Relaxed crystal structures

BaY2NiO5 (Immm), relaxed in r2SCANh:
{"group": "Immm", "cell": {"a": 3.76, "b": 5.749, "c": 11.298}, "sites": [["Ba", "2a", 0, 0, 0], ["Y", "4j", 0.5, 0, 0.2974], ["Ni", "2c", 0.5, 0.5, 0], ["O", "2d", 0.5, 0, 0.5], ["O", "8l", 0, 0.2399, 0.3512]]}

Li2NiO3 (C2/m), relaxed in r2SCAN+U+rVV10:
{"group": "C2/m", "cell": {"a": 4.823, "b": 8.344, "c": 4.922, "beta": 109.28}, "sites": [["Li", "2a", 0, 0, 0], ["Li", "2d", 0, 0.5, 0.5], ["Li", "4g", 0, 0.3379, 0], ["Ni", "4h", 0, 0.1669, 0.5], ["O", "4i", 0.2194, 0, 0.7257], ["O", "8j", 0.247, 0.1784, 0.2771]]}

Sr2NiUO6 (P21/c), relaxed in r2SCAN+U+rVV10:
{"group": "P2_1/c", "cell": {"a": 5.759, "b": 5.761, "c": 9.931, "beta": 125.16}, "sites": [["Sr", "4e", 0.2414, 0.0312, 0.7481], ["Ni", "2a", 0, 0, 0], ["U", "2d", 0.5, 0, 0.5], ["O", "4e", 0.1793, 0.2151, 0.4639], ["O", "4e", 0.2468, 0.7161, 0.462], ["O", "4e", 0.3211, 0.0144, 0.2499]]}

La2MgNiO6 (R-3), relaxed in r2SCAN+U+rVV10:
{"group": "R-3", "cell": {"a": 5.455, "c": 13.14}, "sites": [["La", "6c", 0, 0, 0.2506], ["Mg", "3a", 0, 0, 0], ["Ni", "3b", 0, 0, 0.5], ["O", "18f", 0.0147, 0.4588, 0.2475]]}

NaNiIO6 (P312), relaxed in r2SCAN+U+rVV10:
{"group": "P312", "cell": {"a": 4.923, "c": 5.092}, "sites": [["Na", "1a", 0, 0, 0], ["Ni", "1d", "1/3", "2/3", 0.5], ["I", "1f", "2/3", "1/3", 0.5], ["O", "6l", 0.0029, 0.3731, 0.7059]]}

NaLiNi2I2O12 (P2), relaxed in r2SCAN+U+rVV10:
{"group": "P2", "cell": {"a": 4.859, "b": 8.501, "c": 4.909, "beta": 90.09}, "sites": [["Na", "1a", 0, 0, 0], ["Li", "1b", 0, 0.4977, 0.5], ["Ni", "1c", 0.5, 0.665, 0], ["Ni", "1d", 0.5, 0.1675, 0.5], ["I", "1c", 0.5, 0.3345, 0], ["I", "1d", 0.5, 0.8314, 0.5], ["O", "2e", 0.2826, 0.3167, 0.6815], ["O", "2e", 0.2826, 0.6814, 0.6856], ["O", "2e", 0.285, 0.0008, 0.6263], ["O", "2e", 0.2849, 0.5014, 0.1354], ["O", "2e", 0.2875, 0.8124, 0.1818], ["O", "2e", 0.2877, 0.1849, 0.187]]}

NiUO4 (Imma), relaxed in r2SCAN+U+rVV10:
{"group": "Imma", "cell": {"a": 6.465, "b": 6.853, "c": 6.448}, "sites": [["Ni", "4a", 0, 0, 0], ["U", "4e", 0, 0.25, 0.457], ["O", "8h", 0, 0.0303, 0.6945], ["O", "8i", 0.1953, 0.25, 0.0372]]}
